Relaxed structures: Pbcn V2C(010) on P-3m1 HfTe2(0001)

4 cells of V2C(010) on 7 of HfTe2(0001), with [201] along [5-4-10]; the film is strained by +4.9% and +0.8% in the plane and −2.2% along its normal. The learned potential PET-MAD placed the film on the substrate, for up to three pairs of terminations. DFT then relaxed up to 6 Å on each side of the interface, with the rest of the substrate held and the rest of the film rigid, and the same atoms of each slab alone.

The interface (40 C, 14 Hf, 28 Te and 80 V atoms), relaxed in r2SCAN+rVV10:
162
Lattice="-1.982 10.2989 0 -7.9281 -6.8659 0 0 0 38.4" pbc="T T F"
Te -7.931 -2.292 6.584
Te -3.967 -2.292 6.584
Te -5.949 1.141 6.584
Te -1.985 1.141 6.584
Te -7.931 4.574 6.584
Te -3.967 4.574 6.584
Te -1.985 8.007 6.584
Hf -5.95 -3.442 8.338
Hf -7.932 -0.009 8.338
Hf -3.968 -0.009 8.338
Hf -5.95 3.424 8.338
Hf -1.986 3.424 8.338
Hf -3.968 6.857 8.338
Hf -1.986 10.29 8.338
Te -7.932 -4.578 10.086
Te -5.95 -1.145 10.086
Te -1.986 -1.145 10.086
Te -7.932 2.288 10.086
Te -3.968 2.288 10.086
Te -5.95 5.721 10.086
Te -1.986 5.721 10.086
Te -5.941 1.123 13.323
Te -7.934 4.589 13.347
Te -3.939 4.622 13.336
Te -7.964 -2.281 13.363
Te -3.895 -2.317 13.384
Te -1.963 1.173 13.411
Te -1.992 8.075 13.381
Hf -5.954 -3.407 15.024
Hf -3.962 -0.011 15.044
Hf -5.912 3.435 15.008
Hf -7.902 -6.815 15.135
Hf -7.96 0.03 15.053
Hf -2.03 3.485 15.125
Hf -3.866 6.845 15.149
Te -5.96 -1.124 16.783
Te -7.859 2.331 16.838
Te -4.008 2.255 16.824
Te -5.94 5.73 16.798
Te -7.92 -4.472 16.915
Te -1.94 -1.134 16.933
Te -1.914 5.735 16.99
V -1.013 3.996 19.261
V -3.227 7.306 19.27
V -7.689 -5.583 19.395
V -6.192 -1.323 19.445
V -2.465 -0.243 19.433
C -9.298 0.959 19.433
V -7.443 1.52 19.406
V -4.723 2.939 19.392
C -2.863 3.505 19.448
C -4.331 -0.77 19.489
C -7.806 5.238 19.475
V -5.943 5.79 19.453
C -8.304 -4.189 20.625
V -8.766 -0.541 20.607
C -6.822 0.096 20.639
V -4.871 0.725 20.639
V -7.289 3.741 20.643
C -5.333 4.356 20.639
V -3.392 4.997 20.606
C -3.842 8.637 20.631
V -6.361 -3.575 20.653
V -3.805 -2.266 20.653
V -2.315 2.056 20.653
V -1.908 9.262 20.654
V -7.793 -5.562 22.113
C -5.085 -2.921 22.106
V -6.304 -1.259 22.137
V -2.379 -0.284 22.119
V -7.34 1.429 22.123
C -3.592 1.372 22.096
V -4.816 3.026 22.124
C -8.561 3.085 22.097
V -0.886 4.019 22.086
V -5.852 5.713 22.138
C -2.112 5.657 22.059
V -3.337 7.298 22.089
V -6.349 -3.694 23.45
V -8.797 -0.428 23.431
V -4.852 0.6 23.448
V -2.339 2.146 23.45
V -7.301 3.855 23.448
V -3.356 4.883 23.433
V -1.884 9.175 23.449
V -3.825 -2.154 23.453
C -7.573 -2.063 23.47
C -1.12 0.512 23.47
C -6.077 2.227 23.473
C -4.58 6.516 23.47
V -7.798 -5.595 24.892
V -6.312 -1.304 24.892
C -4.342 -0.777 24.856
V -2.372 -0.249 24.893
C -9.297 0.939 24.856
V -7.327 1.468 24.893
V -4.825 2.988 24.892
C -2.856 3.514 24.856
V -0.885 4.042 24.893
C -7.811 5.23 24.856
V -5.841 5.759 24.893
V -3.339 7.279 24.892
V -6.335 -3.681 26.229
V -3.834 -2.164 26.231
V -8.79 -0.448 26.231
V -4.848 0.61 26.229
V -2.348 2.127 26.231
V -7.303 3.844 26.231
V -3.362 4.901 26.229
V -1.875 9.192 26.229
C -8.306 -4.208 26.267
C -6.82 0.083 26.267
C -5.333 4.374 26.267
C -3.847 8.665 26.267
C -5.084 -2.924 27.647
C -3.598 1.367 27.647
C -8.553 3.083 27.647
C -2.111 5.658 27.647
V -7.798 -5.581 27.685
V -6.312 -1.29 27.685
V -2.372 -0.267 27.688
V -7.327 1.449 27.688
V -4.825 3.001 27.685
V -0.885 4.024 27.688
V -5.84 5.74 27.688
V -3.339 7.292 27.685
V -6.348 -3.72 29.008
C -7.562 -2.067 29.035
V -3.821 -2.13 29.014
V -8.776 -0.414 29.014
C -1.12 0.508 29.035
V -4.861 0.571 29.008
C -6.075 2.224 29.035
V -2.334 2.161 29.014
V -7.289 3.878 29.014
V -3.375 4.862 29.008
C -4.589 6.515 29.035
V -1.888 9.153 29.008
V -7.806 -5.684 30.514
V -6.319 -1.393 30.514
C -4.341 -0.779 30.467
V -2.362 -0.163 30.517
C -9.296 0.938 30.467
V -7.318 1.553 30.517
V -4.833 2.898 30.514
C -2.854 3.512 30.467
V -0.876 4.128 30.517
C -7.809 5.229 30.467
V -5.831 5.844 30.517
V -3.346 7.189 30.514
V -6.453 -3.636 31.659
V -3.715 -2.213 31.662
V -8.67 -0.496 31.662
V -4.967 0.655 31.659
V -2.228 2.078 31.662
V -7.183 3.795 31.662
V -3.48 4.947 31.659
V -1.994 9.238 31.659
C -8.305 -4.214 31.802
C -6.818 0.078 31.802
C -5.332 4.369 31.802
C -3.845 8.66 31.802

The strained slab of Pbcn V2C(010) alone (40 C and 80 V atoms), relaxed in r2SCAN+rVV10:
120
Lattice="-1.982 10.2989 0 -7.9281 -6.8659 0 0 0 25.6" pbc="T T F"
C -4.334 -0.772 6.633
C -9.289 0.945 6.633
C -2.847 3.52 6.633
C -7.802 5.236 6.633
V -7.693 -5.636 6.711
V -6.207 -1.345 6.711
V -2.461 -0.199 6.711
V -7.416 1.518 6.711
V -4.72 2.946 6.711
V -0.974 4.093 6.711
V -5.929 5.809 6.711
V -3.234 7.238 6.711
C -8.298 -4.205 7.892
V -6.334 -3.607 7.864
V -3.821 -2.227 7.864
V -8.776 -0.511 7.864
C -6.811 0.086 7.892
V -4.847 0.684 7.864
V -2.334 2.064 7.864
V -7.289 3.78 7.864
C -5.325 4.378 7.892
V -3.361 4.976 7.864
C -3.838 8.669 7.892
V -1.874 9.267 7.864
V -7.78 -5.564 9.345
C -5.077 -2.917 9.338
V -6.294 -1.273 9.345
V -2.374 -0.27 9.345
V -7.329 1.446 9.345
C -3.59 1.374 9.338
V -4.808 3.018 9.345
C -8.545 3.091 9.338
V -0.887 4.021 9.345
V -5.842 5.738 9.345
C -2.104 5.665 9.338
V -3.321 7.309 9.345
V -6.334 -3.684 10.685
C -7.555 -2.059 10.709
V -3.82 -2.15 10.686
V -8.775 -0.433 10.686
C -1.113 0.516 10.71
V -4.847 0.607 10.685
V -2.334 2.141 10.686
C -6.068 2.232 10.71
V -7.289 3.858 10.686
V -3.361 4.898 10.685
C -4.582 6.524 10.71
V -1.874 9.19 10.685
V -7.79 -5.589 12.131
V -6.304 -1.298 12.131
C -4.334 -0.772 12.094
V -2.364 -0.243 12.132
C -9.289 0.945 12.094
V -7.319 1.473 12.132
V -4.817 2.993 12.131
C -2.847 3.519 12.094
V -0.877 4.048 12.132
C -7.803 5.236 12.094
V -5.832 5.764 12.132
V -3.331 7.284 12.131
C -8.298 -4.203 13.505
V -6.327 -3.676 13.467
V -3.826 -2.159 13.469
V -8.781 -0.442 13.469
C -6.812 0.088 13.505
V -4.84 0.615 13.467
V -2.34 2.133 13.469
V -7.295 3.849 13.469
C -5.325 4.379 13.505
V -3.354 4.907 13.467
C -3.839 8.671 13.505
V -1.867 9.198 13.467
V -7.79 -5.576 14.924
C -5.076 -2.919 14.885
V -6.304 -1.285 14.924
V -2.364 -0.262 14.926
C -3.59 1.372 14.885
V -7.319 1.454 14.926
V -4.817 3.007 14.924
C -8.545 3.089 14.885
V -0.877 4.029 14.926
V -5.832 5.746 14.926
C -2.103 5.663 14.885
V -3.331 7.298 14.924
V -6.339 -3.715 16.247
V -4.853 0.576 16.247
V -3.366 4.867 16.247
V -1.88 9.159 16.247
C -7.554 -2.062 16.273
V -3.812 -2.125 16.252
V -8.768 -0.408 16.252
C -1.112 0.513 16.273
C -6.067 2.229 16.273
V -2.326 2.166 16.252
V -7.281 3.883 16.252
C -4.581 6.521 16.273
C -4.332 -0.773 17.706
C -9.287 0.943 17.706
C -2.846 3.518 17.706
C -7.801 5.234 17.706
V -7.797 -5.679 17.753
V -6.311 -1.388 17.753
V -2.354 -0.158 17.756
V -7.309 1.559 17.756
V -4.824 2.904 17.753
V -0.868 4.133 17.756
V -5.823 5.85 17.756
V -3.338 7.195 17.753
V -6.445 -3.63 18.897
V -3.706 -2.207 18.9
V -8.661 -0.491 18.9
V -4.958 0.661 18.897
V -2.22 2.084 18.9
V -7.175 3.8 18.9
V -3.472 4.952 18.897
V -1.985 9.243 18.897
C -8.297 -4.208 19.04
C -6.81 0.083 19.04
C -5.324 4.374 19.04
C -3.837 8.665 19.04

The strained slab of Pbcn V2C(010) alone (40 C and 80 V atoms), relaxed in r2SCAN+rVV10:
120
Lattice="-1.982 10.2989 0 -7.9281 -6.8659 0 0 0 25.6" pbc="T T F"
C -6.82 -3.343 6.583
C -5.334 0.949 6.583
C -3.847 5.24 6.583
C -2.361 9.531 6.583
V -4.96 -2.959 6.718
V -2.24 -1.149 6.719
V -7.195 0.568 6.72
V -3.473 1.332 6.718
V -8.428 3.049 6.718
V -0.753 3.142 6.719
V -5.708 4.859 6.719
V -1.987 5.624 6.718
V -6.328 -4.744 7.935
C -3.599 -2.055 7.855
V -7.314 -1.941 7.935
V -4.841 -0.453 7.935
C -8.554 -0.339 7.855
V -0.872 0.634 7.935
C -2.113 2.236 7.855
V -5.827 2.35 7.935
V -3.354 3.839 7.935
C -7.068 3.953 7.855
V -4.34 6.642 7.935
V -1.868 8.13 7.935
C -7.563 -5.489 9.345
V -4.833 -2.841 9.277
V -2.366 -1.27 9.279
C -6.077 -1.197 9.345
V -7.321 0.446 9.279
V -3.346 1.451 9.277
V -0.88 3.021 9.279
C -4.59 3.094 9.345
V -8.301 3.167 9.277
V -5.835 4.737 9.279
V -1.86 5.742 9.277
C -3.104 7.385 9.345
V -6.321 -4.72 10.737
V -7.319 -1.965 10.737
V -4.834 -0.429 10.737
C -2.856 0.091 10.695
V -0.877 0.61 10.737
C -7.811 1.807 10.695
V -5.832 2.327 10.737
V -3.348 3.862 10.737
C -1.369 4.382 10.695
C -6.324 6.098 10.695
V -4.346 6.618 10.737
V -1.861 8.153 10.737
C -6.819 -3.342 12.119
V -4.825 -2.833 12.062
V -2.372 -1.274 12.067
V -7.327 0.442 12.067
C -5.332 0.949 12.119
V -3.339 1.459 12.062
V -0.885 3.017 12.067
V -8.294 3.175 12.062
V -5.84 4.733 12.067
C -3.846 5.24 12.119
V -1.852 5.75 12.062
C -2.359 9.531 12.119
V -6.307 -4.714 13.535
C -3.598 -2.054 13.498
V -7.332 -1.972 13.536
V -4.82 -0.422 13.535
C -8.553 -0.338 13.498
V -0.89 0.603 13.536
C -2.112 2.237 13.498
V -5.846 2.319 13.536
V -3.334 3.869 13.535
C -7.067 3.953 13.498
V -4.359 6.611 13.536
V -1.847 8.16 13.535
C -7.562 -5.487 14.908
V -4.846 -2.823 14.861
V -2.351 -1.285 14.862
C -6.076 -1.195 14.908
V -7.306 0.431 14.862
V -3.359 1.468 14.861
V -0.865 3.006 14.862
C -4.589 3.096 14.908
V -8.314 3.185 14.861
V -5.82 4.722 14.862
V -1.872 5.759 14.861
C -3.103 7.387 14.908
V -6.319 -4.713 16.321
V -7.318 -1.968 16.321
V -4.833 -0.421 16.321
C -2.855 0.093 16.253
V -0.877 0.607 16.321
C -7.81 1.81 16.253
V -5.832 2.323 16.321
V -3.346 3.87 16.321
C -1.368 4.385 16.253
C -6.324 6.101 16.253
V -4.345 6.615 16.321
V -1.86 8.161 16.321
V -4.826 -2.854 17.688
V -2.367 -1.244 17.696
V -7.322 0.473 17.696
V -3.34 1.437 17.688
V -0.881 3.048 17.696
V -8.295 3.154 17.688
V -5.836 4.764 17.696
V -1.853 5.729 17.688
C -6.817 -3.34 17.756
C -5.331 0.951 17.756
C -3.844 5.242 17.756
C -2.358 9.534 17.756
V -6.374 -4.918 18.904
V -7.26 -1.763 18.905
V -4.888 -0.627 18.904
V -0.819 0.811 18.905
V -5.774 2.528 18.905
V -3.401 3.664 18.904
V -4.287 6.819 18.905
V -1.915 7.955 18.904
C -3.595 -2.051 19.089
C -8.55 -0.335 19.089
C -2.108 2.24 19.089
C -7.064 3.957 19.089
